Relaxed structures from a DFT study of Zr at the Σ3 (111)[1-10] symmetric tilt grain boundary in fcc Cu

They can include metastable forms and reference structures, such as a clean host or a free molecule. Learned potentials proposed many of the starting structures, and made any amorphous part.

A periodic cell (Cu143Zr), relaxed in r2SCAN with the first 12 atoms held:
144
Lattice="7.5851 -4.3793 0 7.5851 4.3793 0 0 0 24.7719" pbc="T T T"
Cu 5.057 -2.19 0
Cu 7.585 -2.19 0
Cu 10.113 -2.19 0
Cu 1.264 0 0
Cu 3.793 0 0
Cu 6.321 0 0
Cu 8.849 0 0
Cu 11.378 0 0
Cu 13.906 0 0
Cu 5.057 2.19 0
Cu 7.585 2.19 0
Cu 10.113 2.19 0
Cu 6.315 -2.916 2.058
Cu 8.844 -2.917 2.059
Cu 2.522 -0.726 2.058
Cu 5.052 -0.727 2.061
Cu 7.58 -0.726 2.061
Cu 10.108 -0.726 2.061
Cu 12.636 -0.727 2.061
Cu 3.787 1.464 2.057
Cu 6.315 1.463 2.061
Cu 8.843 1.463 2.057
Cu 11.372 1.463 2.061
Cu 7.58 3.653 2.059
Cu 7.573 -3.642 4.111
Cu 3.778 -1.451 4.111
Cu 6.309 -1.454 4.116
Cu 8.838 -1.457 4.112
Cu 11.368 -1.453 4.116
Cu 2.519 0.737 4.112
Cu 5.046 0.737 4.115
Cu 7.574 0.735 4.116
Cu 10.102 0.735 4.115
Cu 12.631 0.737 4.116
Cu 6.313 2.928 4.112
Cu 8.839 2.924 4.112
Cu 5.029 -2.173 6.164
Cu 7.567 -2.181 6.17
Cu 10.102 -2.18 6.169
Cu 1.25 0.008 6.158
Cu 3.78 0.011 6.169
Cu 6.306 0.008 6.181
Cu 8.835 -0.006 6.165
Cu 11.363 0.009 6.181
Cu 13.889 0.012 6.17
Cu 5.055 2.205 6.165
Cu 7.571 2.195 6.169
Cu 10.097 2.195 6.169
Cu 6.271 -2.891 8.2
Cu 8.83 -2.907 8.208
Cu 2.51 -0.719 8.209
Cu 5.027 -0.712 8.243
Cu 7.565 -0.732 8.245
Cu 10.095 -0.731 8.245
Cu 12.634 -0.711 8.245
Cu 8.83 1.437 8.202
Cu 3.803 1.488 8.202
Cu 6.313 1.476 8.245
Cu 11.347 1.477 8.243
Cu 7.565 3.66 8.208
Cu 7.512 -3.607 10.212
Cu 2.554 0.772 10.215
Cu 8.825 2.877 10.215
Cu 8.824 -1.484 10.325
Cu 3.736 -1.427 10.325
Cu 6.267 -1.437 10.297
Cu 11.383 -1.436 10.298
Cu 7.568 0.713 10.298
Cu 10.083 0.714 10.296
Cu 5.055 0.764 10.296
Cu 12.595 0.765 10.297
Cu 6.33 2.954 10.325
Cu 5.003 -2.159 12.387
Cu 7.484 -2.11 12.388
Cu 10.158 -2.109 12.387
Zr 1.234 0.018 12.387
Cu 6.29 0.016 12.386
Cu 8.821 -0.011 12.386
Cu 11.349 0.019 12.386
Cu 13.787 0.048 12.388
Cu 3.851 0.05 12.385
Cu 7.537 2.111 12.387
Cu 10.1 2.114 12.385
Cu 5.052 2.22 12.386
Cu 8.826 -1.484 14.448
Cu 3.736 -1.427 14.447
Cu 6.33 2.952 14.448
Cu 6.267 -1.437 14.476
Cu 11.384 -1.436 14.475
Cu 7.568 0.713 14.475
Cu 10.084 0.714 14.474
Cu 5.055 0.764 14.474
Cu 12.595 0.765 14.476
Cu 7.51 -3.606 14.562
Cu 2.554 0.771 14.557
Cu 8.826 2.877 14.557
Cu 5.027 -0.712 16.528
Cu 7.565 -0.733 16.528
Cu 10.095 -0.731 16.528
Cu 12.635 -0.71 16.528
Cu 6.313 1.476 16.528
Cu 11.347 1.477 16.528
Cu 6.272 -2.891 16.575
Cu 8.832 -2.907 16.564
Cu 2.511 -0.72 16.563
Cu 8.83 1.436 16.569
Cu 3.803 1.489 16.57
Cu 7.566 3.659 16.564
Cu 5.029 -2.173 18.609
Cu 7.567 -2.181 18.604
Cu 10.103 -2.179 18.603
Cu 1.25 0.009 18.614
Cu 3.779 0.012 18.601
Cu 6.305 0.008 18.592
Cu 8.834 -0.006 18.607
Cu 11.363 0.009 18.592
Cu 13.889 0.011 18.604
Cu 5.054 2.206 18.607
Cu 7.571 2.194 18.603
Cu 10.096 2.195 18.601
Cu 7.573 -3.642 20.661
Cu 3.776 -1.45 20.661
Cu 6.308 -1.453 20.657
Cu 8.838 -1.457 20.661
Cu 11.367 -1.453 20.656
Cu 2.518 0.738 20.66
Cu 5.045 0.738 20.656
Cu 7.574 0.735 20.656
Cu 10.101 0.736 20.656
Cu 12.63 0.737 20.657
Cu 6.312 2.928 20.661
Cu 8.837 2.924 20.66
Cu 6.314 -2.916 22.714
Cu 8.843 -2.916 22.714
Cu 2.52 -0.725 22.714
Cu 5.051 -0.726 22.711
Cu 7.579 -0.726 22.711
Cu 10.107 -0.726 22.711
Cu 12.635 -0.727 22.711
Cu 3.787 1.464 22.715
Cu 6.314 1.464 22.711
Cu 8.843 1.463 22.715
Cu 11.371 1.463 22.711
Cu 7.579 3.653 22.714

A periodic cell (Cu143Zr), relaxed in r2SCAN with the first 12 atoms held:
144
Lattice="7.5851 -4.3793 0 7.5851 4.3793 0 0 0 24.7719" pbc="T T T"
Cu 5.057 -2.19 0
Cu 7.585 -2.19 0
Cu 10.113 -2.19 0
Cu 1.264 0 0
Cu 3.793 0 0
Cu 6.321 0 0
Cu 8.849 0 0
Cu 11.378 0 0
Cu 13.906 0 0
Cu 5.057 2.19 0
Cu 7.585 2.19 0
Cu 10.113 2.19 0
Cu 6.315 -2.916 2.062
Cu 8.843 -2.916 2.059
Cu 2.523 -0.728 2.059
Cu 5.048 -0.725 2.057
Cu 7.579 -0.727 2.062
Cu 10.108 -0.73 2.058
Cu 12.637 -0.726 2.062
Cu 3.789 1.464 2.059
Cu 6.315 1.464 2.061
Cu 8.844 1.462 2.062
Cu 11.371 1.463 2.061
Cu 7.582 3.655 2.058
Cu 7.574 -3.64 4.116
Cu 3.781 -1.456 4.115
Cu 8.836 -1.454 4.116
Cu 11.371 -1.453 4.115
Cu 6.298 -1.447 4.109
Cu 2.519 0.736 4.105
Cu 5.048 0.738 4.115
Cu 7.575 0.736 4.122
Cu 10.103 0.722 4.11
Cu 12.632 0.736 4.122
Cu 6.323 2.932 4.11
Cu 8.841 2.922 4.115
Cu 7.541 -2.164 6.149
Cu 5.07 2.215 6.15
Cu 10.098 2.166 6.15
Cu 5.033 -2.177 6.186
Cu 10.099 -2.181 6.159
Cu 1.249 0.008 6.159
Cu 3.779 0.008 6.157
Cu 6.298 0.015 6.186
Cu 8.833 -0.002 6.186
Cu 11.364 -0.002 6.187
Cu 13.9 0.016 6.186
Cu 7.58 2.202 6.187
Cu 6.284 -2.894 8.245
Cu 8.782 -2.881 8.168
Cu 2.511 -0.776 8.169
Cu 7.544 -0.71 8.245
Cu 12.647 -0.71 8.245
Cu 8.835 1.445 8.245
Cu 11.356 1.445 8.243
Cu 3.824 1.498 8.169
Cu 6.323 1.486 8.242
Cu 5.018 -0.707 8.261
Cu 10.094 -0.746 8.261
Cu 7.59 3.674 8.261
Cu 7.474 -3.636 10.33
Cu 3.811 -1.524 10.323
Cu 6.297 -1.446 10.328
Cu 8.782 -1.371 10.329
Cu 11.402 -1.369 10.326
Zr 2.505 0.743 10.338
Cu 5.121 0.746 10.323
Cu 7.561 0.742 10.324
Cu 10.091 0.742 10.328
Cu 12.62 0.745 10.324
Cu 6.299 2.933 10.328
Cu 8.783 2.853 10.326
Cu 5.049 -2.184 12.412
Cu 7.578 -2.186 12.405
Cu 6.312 0.004 12.412
Cu 8.821 0.04 12.414
Cu 11.351 0.039 12.412
Cu 13.858 0.005 12.414
Cu 5.007 2.192 12.404
Cu 7.538 2.193 12.412
Cu 10.087 2.232 12.404
Cu 10.085 -2.107 12.489
Cu 1.179 -0.016 12.489
Cu 3.82 -0.016 12.49
Cu 7.548 -3.628 14.507
Cu 3.771 -1.465 14.504
Cu 6.293 -1.444 14.476
Cu 8.812 -1.438 14.507
Cu 11.371 -1.438 14.503
Cu 2.507 0.742 14.491
Cu 7.562 0.742 14.48
Cu 10.092 0.736 14.476
Cu 12.62 0.744 14.48
Cu 5.05 0.751 14.503
Cu 6.305 2.936 14.476
Cu 8.827 2.914 14.503
Cu 6.298 -2.904 16.547
Cu 8.833 -2.91 16.548
Cu 2.511 -0.722 16.546
Cu 5.037 -0.718 16.544
Cu 7.56 -0.718 16.547
Cu 10.097 -0.723 16.547
Cu 12.633 -0.717 16.547
Cu 3.777 1.47 16.546
Cu 6.31 1.475 16.546
Cu 8.833 1.461 16.547
Cu 11.359 1.462 16.546
Cu 7.571 3.66 16.547
Cu 5.039 -2.179 18.602
Cu 7.57 -2.181 18.602
Cu 10.099 -2.182 18.603
Cu 1.25 0.008 18.603
Cu 3.778 0.009 18.602
Cu 6.303 0.01 18.602
Cu 8.834 0.006 18.603
Cu 11.362 0.007 18.602
Cu 13.893 0.01 18.603
Cu 5.043 2.2 18.601
Cu 7.572 2.2 18.602
Cu 10.098 2.197 18.601
Cu 7.575 -3.643 20.659
Cu 3.779 -1.453 20.659
Cu 6.309 -1.453 20.659
Cu 8.839 -1.454 20.659
Cu 11.366 -1.454 20.658
Cu 2.517 0.736 20.657
Cu 5.044 0.738 20.659
Cu 7.574 0.737 20.655
Cu 10.102 0.736 20.66
Cu 12.63 0.737 20.655
Cu 6.31 2.927 20.66
Cu 8.838 2.926 20.658
Cu 6.314 -2.917 22.711
Cu 8.844 -2.916 22.712
Cu 2.522 -0.725 22.712
Cu 5.05 -0.726 22.712
Cu 7.58 -0.725 22.712
Cu 10.107 -0.727 22.713
Cu 12.635 -0.726 22.712
Cu 3.785 1.463 22.713
Cu 6.315 1.463 22.713
Cu 8.842 1.464 22.712
Cu 11.372 1.464 22.713
Cu 7.58 3.653 22.713

A slab (Cu143Zr), relaxed in r2SCAN with the first 12 atoms held:
144
Lattice="7.5851 -4.3793 0 7.5851 4.3793 0 0 0 35.64" pbc="T T F"
Cu 5.057 -2.19 18.85
Cu 7.586 -2.19 18.85
Cu 10.114 -2.19 18.85
Cu 1.265 0 18.85
Cu 3.793 0 18.85
Cu 6.322 0 18.85
Cu 8.85 0 18.85
Cu 11.378 0 18.85
Cu 13.907 0 18.85
Cu 5.057 2.189 18.85
Cu 7.586 2.189 18.85
Cu 10.114 2.189 18.85
Cu 5.053 -2.187 6.482
Cu 7.582 -2.187 6.482
Cu 10.11 -2.187 6.482
Cu 1.261 0.002 6.482
Cu 3.789 0.002 6.482
Cu 6.317 0.002 6.482
Cu 8.846 0.002 6.482
Cu 11.374 0.002 6.482
Cu 13.903 0.002 6.482
Cu 5.053 2.192 6.482
Cu 7.582 2.192 6.482
Cu 10.11 2.192 6.482
Cu 7.581 -3.646 8.524
Cu 3.788 -1.457 8.524
Cu 6.317 -1.457 8.523
Cu 8.845 -1.457 8.524
Cu 11.373 -1.457 8.524
Cu 2.524 0.733 8.524
Cu 5.052 0.733 8.524
Cu 7.581 0.733 8.523
Cu 10.109 0.733 8.523
Cu 12.637 0.733 8.523
Cu 6.316 2.922 8.523
Cu 8.845 2.923 8.524
Cu 6.319 -2.918 10.583
Cu 8.848 -2.918 10.583
Cu 2.527 -0.729 10.583
Cu 5.055 -0.729 10.583
Cu 7.584 -0.729 10.583
Cu 10.112 -0.729 10.583
Cu 12.64 -0.729 10.583
Cu 3.791 1.461 10.583
Cu 6.32 1.461 10.583
Cu 8.848 1.461 10.583
Cu 11.376 1.461 10.583
Cu 7.584 3.651 10.583
Cu 5.055 -2.188 12.648
Cu 7.583 -2.188 12.649
Cu 10.112 -2.188 12.648
Cu 1.262 0.001 12.648
Cu 3.791 0.001 12.648
Cu 6.319 0.001 12.648
Cu 8.848 0.002 12.648
Cu 11.376 0.002 12.648
Cu 13.904 0.001 12.648
Cu 5.055 2.191 12.648
Cu 7.583 2.191 12.648
Cu 10.112 2.191 12.648
Cu 7.582 -3.648 14.714
Cu 3.79 -1.458 14.714
Cu 6.318 -1.458 14.715
Cu 8.847 -1.458 14.714
Cu 11.375 -1.458 14.715
Cu 2.525 0.732 14.714
Cu 5.054 0.732 14.714
Cu 7.582 0.732 14.715
Cu 10.111 0.732 14.716
Cu 12.639 0.732 14.715
Cu 6.318 2.921 14.716
Cu 8.846 2.922 14.715
Cu 6.319 -2.918 16.78
Cu 8.847 -2.918 16.779
Cu 2.526 -0.728 16.779
Cu 5.054 -0.728 16.78
Cu 7.583 -0.728 16.78
Cu 10.111 -0.728 16.779
Cu 12.639 -0.728 16.78
Cu 3.789 1.461 16.779
Cu 6.317 1.461 16.78
Cu 8.846 1.462 16.779
Cu 11.375 1.462 16.78
Cu 7.582 3.651 16.779
Cu 6.323 -2.921 20.92
Cu 8.851 -2.92 20.922
Cu 2.529 -0.728 20.922
Cu 5.057 -0.73 20.92
Cu 7.588 -0.731 20.92
Cu 10.114 -0.73 20.92
Cu 12.64 -0.731 20.919
Cu 3.791 1.459 20.922
Cu 6.319 1.458 20.919
Cu 8.849 1.462 20.92
Cu 11.379 1.463 20.919
Cu 7.586 3.65 20.92
Cu 7.586 -3.649 22.988
Cu 3.79 -1.458 22.988
Cu 6.32 -1.459 22.98
Cu 8.85 -1.461 22.988
Cu 11.376 -1.46 22.987
Cu 2.528 0.73 22.994
Cu 5.054 0.731 22.988
Cu 7.585 0.731 22.982
Cu 10.113 0.731 22.98
Cu 12.641 0.73 22.982
Cu 6.32 2.92 22.98
Cu 8.849 2.921 22.987
Cu 5.054 -2.187 25.044
Cu 6.317 0.001 25.044
Cu 8.85 -0.005 25.045
Cu 11.377 -0.003 25.045
Cu 13.911 0.002 25.045
Cu 7.588 2.192 25.045
Cu 7.586 -2.19 25.053
Cu 10.114 -2.192 25.06
Cu 1.267 0.001 25.06
Cu 3.791 0.001 25.059
Cu 5.056 2.189 25.054
Cu 10.113 2.191 25.054
Cu 6.309 -2.91 27.102
Cu 8.857 -2.924 27.148
Cu 2.527 -0.719 27.149
Cu 5.049 -0.725 27.109
Cu 7.571 -0.725 27.102
Cu 10.113 -0.737 27.108
Cu 12.655 -0.726 27.1
Cu 8.853 1.447 27.1
Cu 11.374 1.446 27.101
Cu 3.783 1.455 27.149
Cu 6.331 1.47 27.101
Cu 7.591 3.654 27.108
Cu 7.512 -3.657 29.16
Cu 3.836 -1.521 29.16
Cu 6.326 -1.463 29.178
Cu 8.819 -1.393 29.16
Cu 11.41 -1.392 29.16
Cu 5.132 0.723 29.16
Cu 7.586 0.73 29.168
Cu 10.114 0.735 29.177
Cu 12.643 0.729 29.168
Cu 6.317 2.917 29.177
Cu 8.807 2.858 29.16
Zr 2.53 0.729 29.593

A slab (Cu143Zr), relaxed in r2SCAN with the first 12 atoms held:
144
Lattice="7.5851 -4.3793 0 7.5851 4.3793 0 0 0 35.64" pbc="T T F"
Cu 5.057 -2.19 18.85
Cu 7.586 -2.19 18.85
Cu 10.114 -2.19 18.85
Cu 1.265 0 18.85
Cu 3.793 0 18.85
Cu 6.322 0 18.85
Cu 8.85 0 18.85
Cu 11.378 0 18.85
Cu 13.907 0 18.85
Cu 5.057 2.189 18.85
Cu 7.586 2.189 18.85
Cu 10.114 2.189 18.85
Cu 1.264 0.066 6.128
Cu 7.531 2.161 6.127
Cu 10.169 2.161 6.128
Cu 5.083 -2.207 6.448
Cu 7.591 -2.155 6.448
Cu 10.109 -2.155 6.449
Cu 6.292 -0.009 6.449
Cu 11.409 -0.01 6.448
Cu 5.032 2.172 6.447
Cu 3.751 -0.022 6.465
Cu 13.947 -0.021 6.464
Cu 8.85 0.051 6.465
Zr 8.851 2.922 8.24
Cu 7.558 -3.57 8.504
Cu 3.874 -1.474 8.505
Cu 6.321 -1.457 8.521
Cu 11.378 -1.457 8.521
Cu 8.849 -1.441 8.507
Cu 5.043 0.725 8.507
Cu 7.531 0.671 8.505
Cu 10.169 0.671 8.505
Cu 12.656 0.724 8.507
Cu 2.555 0.811 8.505
Cu 6.241 2.908 8.504
Cu 6.31 -2.913 10.587
Cu 8.852 -2.931 10.569
Cu 2.548 -0.719 10.585
Cu 5.07 -0.72 10.588
Cu 7.591 -0.741 10.589
Cu 10.113 -0.743 10.588
Cu 12.633 -0.72 10.587
Cu 8.852 1.441 10.585
Cu 3.808 1.464 10.589
Cu 6.334 1.467 10.569
Cu 11.37 1.467 10.568
Cu 7.568 3.661 10.585
Cu 5.051 -2.185 12.647
Cu 7.584 -2.193 12.646
Cu 10.111 -2.192 12.646
Cu 1.263 0 12.645
Cu 6.323 0.006 12.646
Cu 11.372 0.005 12.646
Cu 5.061 2.195 12.646
Cu 7.586 2.193 12.645
Cu 10.111 2.193 12.645
Cu 3.8 0.009 12.659
Cu 8.847 -0.008 12.659
Cu 13.896 0.008 12.661
Cu 7.585 -3.648 14.713
Cu 3.791 -1.458 14.713
Cu 6.321 -1.458 14.715
Cu 8.849 -1.463 14.721
Cu 11.377 -1.459 14.715
Cu 2.528 0.731 14.714
Cu 5.061 0.734 14.721
Cu 7.585 0.732 14.714
Cu 10.112 0.732 14.713
Cu 12.636 0.734 14.72
Cu 6.321 2.921 14.713
Cu 8.849 2.921 14.715
Cu 6.32 -2.918 16.779
Cu 8.847 -2.919 16.781
Cu 2.527 -0.728 16.778
Cu 5.054 -0.729 16.779
Cu 7.583 -0.727 16.779
Cu 10.112 -0.727 16.779
Cu 12.641 -0.729 16.779
Cu 3.789 1.461 16.779
Cu 6.32 1.463 16.781
Cu 8.847 1.461 16.778
Cu 11.374 1.463 16.781
Cu 7.583 3.651 16.778
Cu 6.323 -2.92 20.919
Cu 8.851 -2.92 20.92
Cu 2.529 -0.731 20.92
Cu 5.058 -0.731 20.92
Cu 7.586 -0.73 20.92
Cu 10.116 -0.73 20.92
Cu 12.644 -0.731 20.919
Cu 3.794 1.46 20.92
Cu 6.323 1.459 20.92
Cu 8.851 1.46 20.92
Cu 11.379 1.459 20.919
Cu 7.587 3.648 20.92
Cu 7.588 -3.65 22.985
Cu 3.795 -1.461 22.985
Cu 6.323 -1.461 22.986
Cu 8.852 -1.461 22.984
Cu 11.38 -1.46 22.986
Cu 2.531 0.729 22.985
Cu 5.059 0.729 22.984
Cu 7.588 0.729 22.985
Cu 10.116 0.729 22.985
Cu 12.644 0.729 22.984
Cu 6.323 2.919 22.985
Cu 8.851 2.919 22.986
Cu 3.795 0 25.05
Cu 8.851 -0.001 25.05
Cu 13.908 0 25.05
Cu 5.059 -2.19 25.05
Cu 7.588 -2.19 25.05
Cu 10.115 -2.19 25.051
Cu 1.266 0 25.051
Cu 6.323 0 25.05
Cu 11.38 0 25.05
Cu 5.059 2.189 25.05
Cu 7.587 2.189 25.051
Cu 10.115 2.19 25.05
Cu 6.321 -2.919 27.11
Cu 8.85 -2.919 27.11
Cu 2.529 -0.729 27.109
Cu 5.057 -0.729 27.11
Cu 7.586 -0.729 27.11
Cu 10.114 -0.729 27.11
Cu 12.642 -0.729 27.11
Cu 3.793 1.46 27.11
Cu 6.321 1.461 27.11
Cu 8.85 1.461 27.109
Cu 11.378 1.461 27.11
Cu 7.585 3.65 27.109
Cu 7.588 -3.65 29.152
Cu 3.795 -1.46 29.151
Cu 6.323 -1.46 29.152
Cu 8.852 -1.46 29.151
Cu 11.38 -1.46 29.152
Cu 2.531 0.729 29.151
Cu 5.059 0.73 29.151
Cu 7.588 0.73 29.152
Cu 10.116 0.729 29.151
Cu 12.644 0.729 29.152
Cu 6.323 2.919 29.152
Cu 8.852 2.919 29.151
